Relaxed structures from a DFT study of an adlayer of CHC on Ir(111)

They can include metastable forms and reference structures, such as a clean host or a free molecule. Learned potentials proposed many of the starting structures, and made any amorphous part.

A slab (C10H5Ir96), relaxed in rev-vdW-DF2 with the first 64 atoms held:
111
Lattice="10.9144 0 0 -5.4572 9.4522 0 0 0 30" pbc="T T F"
Ir 1.364 0.788 6
Ir 4.093 0.788 6
Ir 6.822 0.788 6
Ir 9.55 0.788 6
Ir 0 3.151 6
Ir 2.729 3.151 6
Ir 5.457 3.151 6
Ir 8.186 3.151 6
Ir -1.364 5.514 6
Ir 1.364 5.514 6
Ir 4.093 5.514 6
Ir 6.822 5.514 6
Ir -2.729 7.877 6
Ir 0 7.877 6
Ir 2.729 7.877 6
Ir 5.457 7.877 6
Ir 0 0 8.228
Ir 2.729 0 8.228
Ir 5.457 0 8.228
Ir 8.186 0 8.228
Ir -1.364 2.363 8.228
Ir 1.364 2.363 8.228
Ir 4.093 2.363 8.228
Ir 6.822 2.363 8.228
Ir -2.729 4.726 8.228
Ir 0 4.726 8.228
Ir 2.729 4.726 8.228
Ir 5.457 4.726 8.228
Ir -4.093 7.089 8.228
Ir -1.364 7.089 8.228
Ir 1.364 7.089 8.228
Ir 4.093 7.089 8.228
Ir 0 1.575 10.456
Ir 2.729 1.575 10.456
Ir 5.457 1.575 10.456
Ir 8.186 1.575 10.456
Ir -1.364 3.938 10.456
Ir 1.364 3.938 10.456
Ir 4.093 3.938 10.456
Ir 6.822 3.938 10.456
Ir -2.729 6.301 10.456
Ir 0 6.301 10.456
Ir 2.729 6.301 10.456
Ir 5.457 6.301 10.456
Ir -4.093 8.665 10.456
Ir -1.364 8.665 10.456
Ir 1.364 8.665 10.456
Ir 4.093 8.665 10.456
Ir 1.364 0.788 12.684
Ir 4.093 0.788 12.684
Ir 6.822 0.788 12.684
Ir 9.55 0.788 12.684
Ir 0 3.151 12.684
Ir 2.729 3.151 12.684
Ir 5.457 3.151 12.684
Ir 8.186 3.151 12.684
Ir -1.364 5.514 12.684
Ir 1.364 5.514 12.684
Ir 4.093 5.514 12.684
Ir 6.822 5.514 12.684
Ir -2.729 7.877 12.684
Ir 0 7.877 12.684
Ir 2.729 7.877 12.684
Ir 5.457 7.877 12.684
Ir 2.733 0.012 14.88
Ir 5.442 0.007 14.863
Ir 8.186 0.006 14.867
Ir 1.366 2.345 14.883
Ir 4.087 2.341 14.88
Ir 6.822 2.375 14.91
Ir -0.01 4.712 14.914
Ir 2.722 4.713 14.895
Ir 5.471 4.718 14.908
Ir 8.186 4.716 14.947
Ir -4.077 7.077 14.901
Ir -1.386 7.074 14.908
Ir 1.355 7.103 14.886
Ir 4.103 7.094 14.878
Ir -5.447 9.45 14.89
Ir -1.371 2.375 14.952
Ir 2.724 6.28 17.042
Ir 0.014 1.533 17.095
Ir 8.176 1.497 17.148
Ir 5.441 1.56 17.057
Ir 1.375 3.995 17.103
Ir 4.096 4.011 17.092
Ir 5.428 6.315 17.066
Ir 0.049 6.362 17.073
Ir -4.117 8.649 17.071
Ir -1.297 8.649 17.085
Ir 4.179 8.609 17.16
Ir 1.331 8.652 17.183
Ir -1.306 3.869 17.43
Ir 6.784 3.873 17.431
Ir -2.711 6.443 17.453
Ir 2.741 1.586 18.193
C 3.035 9.222 18.545
C 1.025 2.464 18.603
C 4.445 2.499 18.574
C -2.596 9.116 18.563
C -2.663 4.986 18.653
C 7.345 0.412 18.857
C 0.273 3.633 18.857
C 5.208 3.655 18.853
C -3.276 7.915 18.857
C 8.18 3.685 19.019
H 6.827 0.735 19.757
H 0.273 4.243 19.767
H 5.186 4.263 19.764
H -3.83 7.66 19.764
H 8.192 3.089 19.927

A slab (C12H6Ir96), relaxed in rev-vdW-DF2 with the first 64 atoms held:
114
Lattice="10.9144 0 0 -5.4572 9.4522 0 0 0 30" pbc="T T F"
Ir 1.364 0.788 6
Ir 4.093 0.788 6
Ir 6.822 0.788 6
Ir 9.55 0.788 6
Ir 0 3.151 6
Ir 2.729 3.151 6
Ir 5.457 3.151 6
Ir 8.186 3.151 6
Ir -1.364 5.514 6
Ir 1.364 5.514 6
Ir 4.093 5.514 6
Ir 6.822 5.514 6
Ir -2.729 7.877 6
Ir 0 7.877 6
Ir 2.729 7.877 6
Ir 5.457 7.877 6
Ir 0 0 8.228
Ir 2.729 0 8.228
Ir 5.457 0 8.228
Ir 8.186 0 8.228
Ir -1.364 2.363 8.228
Ir 1.364 2.363 8.228
Ir 4.093 2.363 8.228
Ir 6.822 2.363 8.228
Ir -2.729 4.726 8.228
Ir 0 4.726 8.228
Ir 2.729 4.726 8.228
Ir 5.457 4.726 8.228
Ir -4.093 7.089 8.228
Ir -1.364 7.089 8.228
Ir 1.364 7.089 8.228
Ir 4.093 7.089 8.228
Ir 0 1.575 10.456
Ir 2.729 1.575 10.456
Ir 5.457 1.575 10.456
Ir 8.186 1.575 10.456
Ir -1.364 3.938 10.456
Ir 1.364 3.938 10.456
Ir 4.093 3.938 10.456
Ir 6.822 3.938 10.456
Ir -2.729 6.301 10.456
Ir 0 6.301 10.456
Ir 2.729 6.301 10.456
Ir 5.457 6.301 10.456
Ir -4.093 8.665 10.456
Ir -1.364 8.665 10.456
Ir 1.364 8.665 10.456
Ir 4.093 8.665 10.456
Ir 1.364 0.788 12.684
Ir 4.093 0.788 12.684
Ir 6.822 0.788 12.684
Ir 9.55 0.788 12.684
Ir 0 3.151 12.684
Ir 2.729 3.151 12.684
Ir 5.457 3.151 12.684
Ir 8.186 3.151 12.684
Ir -1.364 5.514 12.684
Ir 1.364 5.514 12.684
Ir 4.093 5.514 12.684
Ir 6.822 5.514 12.684
Ir -2.729 7.877 12.684
Ir 0 7.877 12.684
Ir 2.729 7.877 12.684
Ir 5.457 7.877 12.684
Ir 2.742 0.014 14.868
Ir 4.088 2.345 14.875
Ir -1.369 2.375 14.938
Ir 1.367 2.353 14.878
Ir 6.825 2.37 14.912
Ir -2.724 4.719 14.948
Ir -0.015 4.73 14.923
Ir 2.724 4.721 14.906
Ir 5.471 4.718 14.899
Ir -4.077 7.077 14.9
Ir -1.373 7.078 14.914
Ir 1.359 7.097 14.88
Ir 4.087 7.091 14.895
Ir 2.72 9.449 14.876
Ir -5.446 9.45 14.877
Ir 0.008 9.45 14.885
Ir -1.383 8.707 17.039
Ir 0.02 1.544 17.08
Ir 8.156 1.507 17.127
Ir 5.42 1.579 17.056
Ir 1.368 3.954 17.08
Ir 4.108 3.982 17.089
Ir 2.807 6.253 17.149
Ir 5.448 6.308 17.067
Ir -0.004 6.358 17.132
Ir 4.191 8.618 17.147
Ir -4.124 8.662 17.071
Ir -1.319 3.874 17.436
Ir 6.779 3.87 17.45
Ir -2.744 6.453 17.449
Ir 1.243 8.722 17.47
Ir 2.733 1.593 18.237
C 1.013 2.46 18.618
C 4.45 2.488 18.606
C 1.674 6.744 18.578
C -2.623 9.118 18.589
C 3.252 9.372 18.595
C -2.685 5 18.654
C 7.55 0.541 18.933
C 0.263 3.629 18.856
C 5.201 3.655 18.87
C 0.506 7.332 18.937
C -3.297 7.912 18.869
C 8.182 3.703 19.033
H 7.101 0.922 19.849
H 0.291 4.26 19.752
H 5.158 4.285 19.765
H -3.876 7.657 19.762
H 8.204 3.116 19.947
H -0.042 7.535 19.854

A slab (C12H6Ir96), relaxed in rev-vdW-DF2 with the first 64 atoms held:
114
Lattice="10.9144 0 0 -5.4572 9.4522 0 0 0 30" pbc="T T F"
Ir 1.364 0.788 6
Ir 4.093 0.788 6
Ir 6.822 0.788 6
Ir 9.55 0.788 6
Ir 0 3.151 6
Ir 2.729 3.151 6
Ir 5.457 3.151 6
Ir 8.186 3.151 6
Ir -1.364 5.514 6
Ir 1.364 5.514 6
Ir 4.093 5.514 6
Ir 6.822 5.514 6
Ir -2.729 7.877 6
Ir 0 7.877 6
Ir 2.729 7.877 6
Ir 5.457 7.877 6
Ir 0 0 8.228
Ir 2.729 0 8.228
Ir 5.457 0 8.228
Ir 8.186 0 8.228
Ir -1.364 2.363 8.228
Ir 1.364 2.363 8.228
Ir 4.093 2.363 8.228
Ir 6.822 2.363 8.228
Ir -2.729 4.726 8.228
Ir 0 4.726 8.228
Ir 2.729 4.726 8.228
Ir 5.457 4.726 8.228
Ir -4.093 7.089 8.228
Ir -1.364 7.089 8.228
Ir 1.364 7.089 8.228
Ir 4.093 7.089 8.228
Ir 0 1.575 10.456
Ir 2.729 1.575 10.456
Ir 5.457 1.575 10.456
Ir 8.186 1.575 10.456
Ir -1.364 3.938 10.456
Ir 1.364 3.938 10.456
Ir 4.093 3.938 10.456
Ir 6.822 3.938 10.456
Ir -2.729 6.301 10.456
Ir 0 6.301 10.456
Ir 2.729 6.301 10.456
Ir 5.457 6.301 10.456
Ir -4.093 8.665 10.456
Ir -1.364 8.665 10.456
Ir 1.364 8.665 10.456
Ir 4.093 8.665 10.456
Ir 1.364 0.788 12.684
Ir 4.093 0.788 12.684
Ir 6.822 0.788 12.684
Ir 9.55 0.788 12.684
Ir 0 3.151 12.684
Ir 2.729 3.151 12.684
Ir 5.457 3.151 12.684
Ir 8.186 3.151 12.684
Ir -1.364 5.514 12.684
Ir 1.364 5.514 12.684
Ir 4.093 5.514 12.684
Ir 6.822 5.514 12.684
Ir -2.729 7.877 12.684
Ir 0 7.877 12.684
Ir 2.729 7.877 12.684
Ir 5.457 7.877 12.684
Ir 0.003 0.029 14.887
Ir 2.724 0.02 14.876
Ir 4.082 2.341 14.883
Ir 1.367 2.37 14.883
Ir 6.819 2.376 14.927
Ir 9.535 2.386 14.946
Ir -0.003 4.707 14.914
Ir 2.732 4.709 14.894
Ir 5.466 4.719 14.896
Ir -4.071 7.087 14.893
Ir -1.375 7.108 14.864
Ir 1.356 7.096 14.874
Ir 4.1 7.109 14.876
Ir -0.002 9.434 14.914
Ir 2.714 9.451 14.879
Ir 8.181 4.724 14.96
Ir -0.087 6.267 17.032
Ir 5.445 6.34 17.05
Ir 0.012 1.546 17.058
Ir 5.458 1.539 17.068
Ir 4.111 3.939 17.068
Ir 2.829 6.252 17.055
Ir -4.14 8.638 17.091
Ir -1.376 8.668 17.073
Ir 8.111 1.502 17.161
Ir 4.181 8.634 17.154
Ir 1.386 4.041 17.269
Ir -2.763 6.381 17.439
Ir -1.288 3.794 17.489
Ir 6.716 3.936 17.539
Ir 1.311 8.587 17.495
Ir 2.694 1.535 18.241
C 1.231 6.727 18.401
C 4.415 2.374 18.596
C 1.084 2.573 18.649
C -2.865 9.062 18.608
C 3.114 9.284 18.589
C -2.431 4.671 18.704
C 1.896 5.535 18.781
C -2.16 7.864 18.849
C -0.305 2.545 18.889
C 5.137 3.542 18.894
C 7.481 0.549 18.956
C 7.323 5.273 19.049
H -0.834 2.116 19.744
H 2.352 5.255 19.734
H -1.572 7.59 19.731
H 5.032 4.141 19.806
H 7.026 0.917 19.872
H 6.813 5.609 19.95

A slab (C12H6Ir96), relaxed in rev-vdW-DF2 with the first 64 atoms held:
114
Lattice="10.9144 0 0 -5.4572 9.4522 0 0 0 30" pbc="T T F"
Ir 1.364 0.788 6
Ir 4.093 0.788 6
Ir 6.822 0.788 6
Ir 9.55 0.788 6
Ir 0 3.151 6
Ir 2.729 3.151 6
Ir 5.457 3.151 6
Ir 8.186 3.151 6
Ir -1.364 5.514 6
Ir 1.364 5.514 6
Ir 4.093 5.514 6
Ir 6.822 5.514 6
Ir -2.729 7.877 6
Ir 0 7.877 6
Ir 2.729 7.877 6
Ir 5.457 7.877 6
Ir 0 0 8.228
Ir 2.729 0 8.228
Ir 5.457 0 8.228
Ir 8.186 0 8.228
Ir -1.364 2.363 8.228
Ir 1.364 2.363 8.228
Ir 4.093 2.363 8.228
Ir 6.822 2.363 8.228
Ir -2.729 4.726 8.228
Ir 0 4.726 8.228
Ir 2.729 4.726 8.228
Ir 5.457 4.726 8.228
Ir -4.093 7.089 8.228
Ir -1.364 7.089 8.228
Ir 1.364 7.089 8.228
Ir 4.093 7.089 8.228
Ir 0 1.575 10.456
Ir 2.729 1.575 10.456
Ir 5.457 1.575 10.456
Ir 8.186 1.575 10.456
Ir -1.364 3.938 10.456
Ir 1.364 3.938 10.456
Ir 4.093 3.938 10.456
Ir 6.822 3.938 10.456
Ir -2.729 6.301 10.456
Ir 0 6.301 10.456
Ir 2.729 6.301 10.456
Ir 5.457 6.301 10.456
Ir -4.093 8.665 10.456
Ir -1.364 8.665 10.456
Ir 1.364 8.665 10.456
Ir 4.093 8.665 10.456
Ir 1.364 0.788 12.684
Ir 4.093 0.788 12.684
Ir 6.822 0.788 12.684
Ir 9.55 0.788 12.684
Ir 0 3.151 12.684
Ir 2.729 3.151 12.684
Ir 5.457 3.151 12.684
Ir 8.186 3.151 12.684
Ir -1.364 5.514 12.684
Ir 1.364 5.514 12.684
Ir 4.093 5.514 12.684
Ir 6.822 5.514 12.684
Ir -2.729 7.877 12.684
Ir 0 7.877 12.684
Ir 2.729 7.877 12.684
Ir 5.457 7.877 12.684
Ir 0.002 0.019 14.913
Ir 2.738 0.016 14.865
Ir 8.177 0 14.884
Ir 4.085 2.344 14.873
Ir 1.374 2.36 14.895
Ir 6.824 2.361 14.91
Ir 9.549 2.352 14.933
Ir -0.019 4.717 14.943
Ir 2.723 4.716 14.911
Ir 5.471 4.709 14.903
Ir 8.184 4.723 14.899
Ir -4.082 7.083 14.897
Ir -1.372 7.084 14.907
Ir 1.357 7.09 14.882
Ir 4.087 7.091 14.894
Ir 0.007 9.447 14.878
Ir 5.412 1.567 17.046
Ir -1.381 8.694 17.03
Ir -1.404 3.929 17.137
Ir 1.349 3.978 17.134
Ir 4.109 3.971 17.096
Ir 2.809 6.249 17.145
Ir 5.443 6.304 17.067
Ir -4.131 8.641 17.077
Ir 4.179 8.612 17.148
Ir 8.166 1.512 17.159
Ir 0.053 1.558 17.165
Ir -0.012 6.324 17.159
Ir -2.746 6.43 17.415
Ir 6.747 3.863 17.461
Ir 1.239 8.713 17.453
Ir 2.771 1.526 18.252
C 4.484 2.461 18.605
C -2.655 4.924 18.572
C 1.66 6.728 18.567
C -2.593 9.029 18.58
C 3.229 9.344 18.6
C 1.207 2.885 18.693
C 7.529 0.523 18.932
C 5.197 3.646 18.889
C 8.376 3.637 18.94
C 0.505 7.339 18.933
C -3.3 7.846 18.863
C 0.829 1.665 19.148
H 7.069 0.897 19.845
H 5.134 4.27 19.788
H -3.876 7.587 19.756
H 8.462 3.052 19.851
H -0.032 7.553 19.853
H 0.484 1.209 20.072

A slab (C12H6Ir96), relaxed in rev-vdW-DF2 with the first 64 atoms held:
114
Lattice="10.9144 0 0 -5.4572 9.4522 0 0 0 30" pbc="T T F"
Ir 1.364 0.788 6
Ir 4.093 0.788 6
Ir 6.822 0.788 6
Ir 9.55 0.788 6
Ir 0 3.151 6
Ir 2.729 3.151 6
Ir 5.457 3.151 6
Ir 8.186 3.151 6
Ir -1.364 5.514 6
Ir 1.364 5.514 6
Ir 4.093 5.514 6
Ir 6.822 5.514 6
Ir -2.729 7.877 6
Ir 0 7.877 6
Ir 2.729 7.877 6
Ir 5.457 7.877 6
Ir 0 0 8.228
Ir 2.729 0 8.228
Ir 5.457 0 8.228
Ir 8.186 0 8.228
Ir -1.364 2.363 8.228
Ir 1.364 2.363 8.228
Ir 4.093 2.363 8.228
Ir 6.822 2.363 8.228
Ir -2.729 4.726 8.228
Ir 0 4.726 8.228
Ir 2.729 4.726 8.228
Ir 5.457 4.726 8.228
Ir -4.093 7.089 8.228
Ir -1.364 7.089 8.228
Ir 1.364 7.089 8.228
Ir 4.093 7.089 8.228
Ir 0 1.575 10.456
Ir 2.729 1.575 10.456
Ir 5.457 1.575 10.456
Ir 8.186 1.575 10.456
Ir -1.364 3.938 10.456
Ir 1.364 3.938 10.456
Ir 4.093 3.938 10.456
Ir 6.822 3.938 10.456
Ir -2.729 6.301 10.456
Ir 0 6.301 10.456
Ir 2.729 6.301 10.456
Ir 5.457 6.301 10.456
Ir -4.093 8.665 10.456
Ir -1.364 8.665 10.456
Ir 1.364 8.665 10.456
Ir 4.093 8.665 10.456
Ir 1.364 0.788 12.684
Ir 4.093 0.788 12.684
Ir 6.822 0.788 12.684
Ir 9.55 0.788 12.684
Ir 0 3.151 12.684
Ir 2.729 3.151 12.684
Ir 5.457 3.151 12.684
Ir 8.186 3.151 12.684
Ir -1.364 5.514 12.684
Ir 1.364 5.514 12.684
Ir 4.093 5.514 12.684
Ir 6.822 5.514 12.684
Ir -2.729 7.877 12.684
Ir 0 7.877 12.684
Ir 2.729 7.877 12.684
Ir 5.457 7.877 12.684
Ir 2.739 0.013 14.879
Ir 5.459 -0.001 14.88
Ir 8.172 0.008 14.88
Ir 4.09 2.344 14.873
Ir -1.365 2.368 14.92
Ir 1.379 2.366 14.873
Ir 6.818 2.377 14.904
Ir -2.719 4.726 14.945
Ir -0.013 4.723 14.937
Ir 2.74 4.715 14.876
Ir 5.474 4.721 14.899
Ir -4.08 7.079 14.902
Ir -1.371 7.083 14.906
Ir 1.369 7.099 14.876
Ir 4.095 7.104 14.907
Ir 5.454 9.448 14.916
Ir 0.01 1.567 17.07
Ir 5.45 1.55 17.065
Ir 8.161 1.571 17.109
Ir 1.412 3.94 17.084
Ir 4.089 3.958 17.071
Ir 2.821 6.228 17.137
Ir 0.047 6.339 17.13
Ir 5.458 6.302 17.069
Ir -4.111 8.631 17.09
Ir -1.376 8.692 17.053
Ir 4.176 8.632 17.227
Ir 1.279 8.687 17.342
Ir -1.272 3.924 17.425
Ir 6.695 3.859 17.448
Ir -2.687 6.361 17.447
Ir 2.731 1.556 18.239
C 8.165 0.136 18.499
C 4.453 2.425 18.589
C 1.124 2.62 18.619
C 7.987 4.54 18.649
C 1.683 6.736 18.563
C -2.651 9.074 18.605
C -0.266 2.678 18.849
C 5.15 3.619 18.864
C 0.574 7.435 18.905
C -3.279 7.837 18.869
C -1.828 5.231 19.025
C 3.768 9.024 19.129
H -0.807 2.343 19.741
H 5.088 4.242 19.761
H -3.842 7.556 19.767
H 0.029 7.677 19.815
H -1.308 5.506 19.938
H 4.208 8.925 20.119

A slab (C14H7Ir96), relaxed in rev-vdW-DF2 with the first 64 atoms held:
117
Lattice="10.9144 0 0 -5.4572 9.4522 0 0 0 30" pbc="T T F"
Ir 1.364 0.788 6
Ir 4.093 0.788 6
Ir 6.822 0.788 6
Ir 9.55 0.788 6
Ir 0 3.151 6
Ir 2.729 3.151 6
Ir 5.457 3.151 6
Ir 8.186 3.151 6
Ir -1.364 5.514 6
Ir 1.364 5.514 6
Ir 4.093 5.514 6
Ir 6.822 5.514 6
Ir -2.729 7.877 6
Ir 0 7.877 6
Ir 2.729 7.877 6
Ir 5.457 7.877 6
Ir 0 0 8.228
Ir 2.729 0 8.228
Ir 5.457 0 8.228
Ir 8.186 0 8.228
Ir -1.364 2.363 8.228
Ir 1.364 2.363 8.228
Ir 4.093 2.363 8.228
Ir 6.822 2.363 8.228
Ir -2.729 4.726 8.228
Ir 0 4.726 8.228
Ir 2.729 4.726 8.228
Ir 5.457 4.726 8.228
Ir -4.093 7.089 8.228
Ir -1.364 7.089 8.228
Ir 1.364 7.089 8.228
Ir 4.093 7.089 8.228
Ir 0 1.575 10.456
Ir 2.729 1.575 10.456
Ir 5.457 1.575 10.456
Ir 8.186 1.575 10.456
Ir -1.364 3.938 10.456
Ir 1.364 3.938 10.456
Ir 4.093 3.938 10.456
Ir 6.822 3.938 10.456
Ir -2.729 6.301 10.456
Ir 0 6.301 10.456
Ir 2.729 6.301 10.456
Ir 5.457 6.301 10.456
Ir -4.093 8.665 10.456
Ir -1.364 8.665 10.456
Ir 1.364 8.665 10.456
Ir 4.093 8.665 10.456
Ir 1.364 0.788 12.684
Ir 4.093 0.788 12.684
Ir 6.822 0.788 12.684
Ir 9.55 0.788 12.684
Ir 0 3.151 12.684
Ir 2.729 3.151 12.684
Ir 5.457 3.151 12.684
Ir 8.186 3.151 12.684
Ir -1.364 5.514 12.684
Ir 1.364 5.514 12.684
Ir 4.093 5.514 12.684
Ir 6.822 5.514 12.684
Ir -2.729 7.877 12.684
Ir 0 7.877 12.684
Ir 2.729 7.877 12.684
Ir 5.457 7.877 12.684
Ir 2.738 0.012 14.867
Ir 5.463 0.001 14.872
Ir -1.372 2.38 14.933
Ir 1.367 2.353 14.874
Ir 4.088 2.35 14.874
Ir 6.822 2.38 14.905
Ir -0.017 4.729 14.917
Ir 2.733 4.72 14.908
Ir 5.468 4.733 14.925
Ir 8.185 4.722 14.948
Ir -1.382 7.076 14.907
Ir 1.362 7.096 14.882
Ir 4.093 7.086 14.911
Ir 6.821 7.071 14.924
Ir -5.442 9.443 14.877
Ir 2.724 9.445 14.876
Ir 5.434 1.562 17.038
Ir -1.361 8.704 17.023
Ir 0.014 1.548 17.073
Ir 8.146 1.522 17.115
Ir 1.355 3.952 17.074
Ir 4.108 3.971 17.102
Ir 2.768 6.244 17.132
Ir -0.019 6.357 17.121
Ir -4.119 8.665 17.082
Ir 4.176 8.653 17.128
Ir 5.406 6.33 17.23
Ir -1.326 3.874 17.445
Ir 6.785 3.862 17.45
Ir -2.731 6.452 17.418
Ir 1.269 8.709 17.483
Ir 2.716 1.597 18.213
C 4.441 2.435 18.589
C 1.002 2.461 18.612
C -2.695 5.022 18.648
C 1.662 6.748 18.581
C -2.587 9.139 18.57
C 3.234 9.379 18.591
C 7.549 0.569 18.936
C 0.26 3.632 18.857
C 5.221 3.561 18.874
C 0.485 7.315 18.937
C -3.214 7.925 18.862
C 8.175 3.734 19.046
C 5.194 6.455 19.169
H 7.098 0.952 19.849
H 5.209 4.188 19.772
H 0.297 4.262 19.754
H -0.068 7.521 19.85
H -3.774 7.628 19.753
H 8.191 3.161 19.968
C 5.048 6.546 20.384
H 4.895 6.641 21.44

A slab (C14H7Ir96), relaxed in rev-vdW-DF2 with the first 64 atoms held:
117
Lattice="10.9144 0 0 -5.4572 9.4522 0 0 0 30" pbc="T T F"
Ir 1.364 0.788 6
Ir 4.093 0.788 6
Ir 6.822 0.788 6
Ir 9.55 0.788 6
Ir 0 3.151 6
Ir 2.729 3.151 6
Ir 5.457 3.151 6
Ir 8.186 3.151 6
Ir -1.364 5.514 6
Ir 1.364 5.514 6
Ir 4.093 5.514 6
Ir 6.822 5.514 6
Ir -2.729 7.877 6
Ir 0 7.877 6
Ir 2.729 7.877 6
Ir 5.457 7.877 6
Ir 0 0 8.228
Ir 2.729 0 8.228
Ir 5.457 0 8.228
Ir 8.186 0 8.228
Ir -1.364 2.363 8.228
Ir 1.364 2.363 8.228
Ir 4.093 2.363 8.228
Ir 6.822 2.363 8.228
Ir -2.729 4.726 8.228
Ir 0 4.726 8.228
Ir 2.729 4.726 8.228
Ir 5.457 4.726 8.228
Ir -4.093 7.089 8.228
Ir -1.364 7.089 8.228
Ir 1.364 7.089 8.228
Ir 4.093 7.089 8.228
Ir 0 1.575 10.456
Ir 2.729 1.575 10.456
Ir 5.457 1.575 10.456
Ir 8.186 1.575 10.456
Ir -1.364 3.938 10.456
Ir 1.364 3.938 10.456
Ir 4.093 3.938 10.456
Ir 6.822 3.938 10.456
Ir -2.729 6.301 10.456
Ir 0 6.301 10.456
Ir 2.729 6.301 10.456
Ir 5.457 6.301 10.456
Ir -4.093 8.665 10.456
Ir -1.364 8.665 10.456
Ir 1.364 8.665 10.456
Ir 4.093 8.665 10.456
Ir 1.364 0.788 12.684
Ir 4.093 0.788 12.684
Ir 6.822 0.788 12.684
Ir 9.55 0.788 12.684
Ir 0 3.151 12.684
Ir 2.729 3.151 12.684
Ir 5.457 3.151 12.684
Ir 8.186 3.151 12.684
Ir -1.364 5.514 12.684
Ir 1.364 5.514 12.684
Ir 4.093 5.514 12.684
Ir 6.822 5.514 12.684
Ir -2.729 7.877 12.684
Ir 0 7.877 12.684
Ir 2.729 7.877 12.684
Ir 5.457 7.877 12.684
Ir 2.734 0.011 14.884
Ir 1.361 2.349 14.871
Ir 4.083 2.345 14.876
Ir 6.808 2.378 14.909
Ir 9.534 2.385 14.924
Ir -0.011 4.723 14.905
Ir 2.733 4.716 14.91
Ir 5.457 4.733 14.926
Ir 8.179 4.717 14.932
Ir -1.367 7.082 14.895
Ir 1.368 7.092 14.88
Ir 4.1 7.092 14.914
Ir 6.816 7.087 14.92
Ir -5.437 9.435 14.882
Ir 0.003 9.437 14.907
Ir 2.724 9.447 14.879
Ir 5.408 1.563 17.047
Ir 8.133 1.539 17.122
Ir -0.025 1.573 17.058
Ir 1.353 3.967 17.077
Ir 4.091 3.965 17.108
Ir 2.8 6.243 17.141
Ir -2.725 6.343 17.103
Ir 0.001 6.351 17.115
Ir -1.367 8.647 17.089
Ir 4.175 8.657 17.136
Ir 5.449 6.355 17.231
Ir -4.101 8.691 17.156
Ir -1.354 3.886 17.46
Ir 6.755 3.859 17.474
Ir 1.275 8.704 17.466
Ir 2.642 1.616 18.221
C 4.4 2.433 18.597
C 0.922 2.531 18.568
C -2.732 5.244 18.634
C 1.717 6.733 18.599
C -2.41 9.026 18.643
C 3.221 9.386 18.59
C 7.541 0.589 18.93
C 5.189 3.554 18.887
C 0.194 3.689 18.864
C 0.533 7.298 18.932
C 8.148 3.946 19.04
C -3.625 9.317 19.148
C 5.464 6.525 19.177
H 7.082 0.964 19.843
H 5.182 4.189 19.78
H 0.254 4.314 19.762
H -0.026 7.515 19.838
H 8.162 3.428 19.996
H -4.211 9.211 20.055
C 5.481 6.632 20.399
H 5.466 6.723 21.466

A slab (C14H7Ir96), relaxed in rev-vdW-DF2 with the first 64 atoms held:
117
Lattice="10.9144 0 0 -5.4572 9.4522 0 0 0 30" pbc="T T F"
Ir 1.364 0.788 6
Ir 4.093 0.788 6
Ir 6.822 0.788 6
Ir 9.55 0.788 6
Ir 0 3.151 6
Ir 2.729 3.151 6
Ir 5.457 3.151 6
Ir 8.186 3.151 6
Ir -1.364 5.514 6
Ir 1.364 5.514 6
Ir 4.093 5.514 6
Ir 6.822 5.514 6
Ir -2.729 7.877 6
Ir 0 7.877 6
Ir 2.729 7.877 6
Ir 5.457 7.877 6
Ir 0 0 8.228
Ir 2.729 0 8.228
Ir 5.457 0 8.228
Ir 8.186 0 8.228
Ir -1.364 2.363 8.228
Ir 1.364 2.363 8.228
Ir 4.093 2.363 8.228
Ir 6.822 2.363 8.228
Ir -2.729 4.726 8.228
Ir 0 4.726 8.228
Ir 2.729 4.726 8.228
Ir 5.457 4.726 8.228
Ir -4.093 7.089 8.228
Ir -1.364 7.089 8.228
Ir 1.364 7.089 8.228
Ir 4.093 7.089 8.228
Ir 0 1.575 10.456
Ir 2.729 1.575 10.456
Ir 5.457 1.575 10.456
Ir 8.186 1.575 10.456
Ir -1.364 3.938 10.456
Ir 1.364 3.938 10.456
Ir 4.093 3.938 10.456
Ir 6.822 3.938 10.456
Ir -2.729 6.301 10.456
Ir 0 6.301 10.456
Ir 2.729 6.301 10.456
Ir 5.457 6.301 10.456
Ir -4.093 8.665 10.456
Ir -1.364 8.665 10.456
Ir 1.364 8.665 10.456
Ir 4.093 8.665 10.456
Ir 1.364 0.788 12.684
Ir 4.093 0.788 12.684
Ir 6.822 0.788 12.684
Ir 9.55 0.788 12.684
Ir 0 3.151 12.684
Ir 2.729 3.151 12.684
Ir 5.457 3.151 12.684
Ir 8.186 3.151 12.684
Ir -1.364 5.514 12.684
Ir 1.364 5.514 12.684
Ir 4.093 5.514 12.684
Ir 6.822 5.514 12.684
Ir -2.729 7.877 12.684
Ir 0 7.877 12.684
Ir 2.729 7.877 12.684
Ir 5.457 7.877 12.684
Ir 0.012 0.008 14.919
Ir 2.734 0.009 14.868
Ir 5.463 0 14.864
Ir 8.186 0.006 14.887
Ir 4.082 2.348 14.867
Ir 1.374 2.361 14.892
Ir 6.822 2.375 14.909
Ir -0.014 4.733 14.916
Ir 2.726 4.72 14.905
Ir 5.459 4.728 14.929
Ir 8.179 4.729 14.897
Ir -1.375 7.087 14.893
Ir 1.365 7.098 14.879
Ir 4.097 7.092 14.91
Ir 6.823 7.069 14.924
Ir -1.355 2.373 14.954
Ir 5.42 1.547 17.019
Ir -1.367 8.684 17.02
Ir 4.053 3.945 17.093
Ir -1.399 3.972 17.138
Ir 1.331 3.981 17.125
Ir 2.771 6.248 17.13
Ir 0.013 6.364 17.128
Ir -4.112 8.59 17.105
Ir 4.165 8.656 17.124
Ir 0.058 1.555 17.163
Ir 8.167 1.585 17.155
Ir 5.391 6.317 17.241
Ir 6.668 3.856 17.411
Ir -2.698 6.362 17.461
Ir 1.279 8.732 17.465
Ir 2.737 1.489 18.219
C 4.445 2.386 18.576
C 8.002 4.517 18.585
C 1.689 6.744 18.593
C -2.565 9.012 18.581
C 3.19 9.401 18.565
C 1.19 2.876 18.675
C 7.54 0.638 18.934
C 5.172 3.542 18.869
C 0.537 7.373 18.929
C -3.216 7.818 18.894
C -1.745 5.064 18.955
C 0.827 1.659 19.151
C 5.157 6.443 19.178
H 5.152 4.173 19.762
H -3.785 7.54 19.787
H -0.027 7.584 19.835
H 7.08 0.996 19.853
H -1.177 5.279 19.854
H 0.475 1.206 20.075
C 4.996 6.531 20.392
H 4.824 6.612 21.446
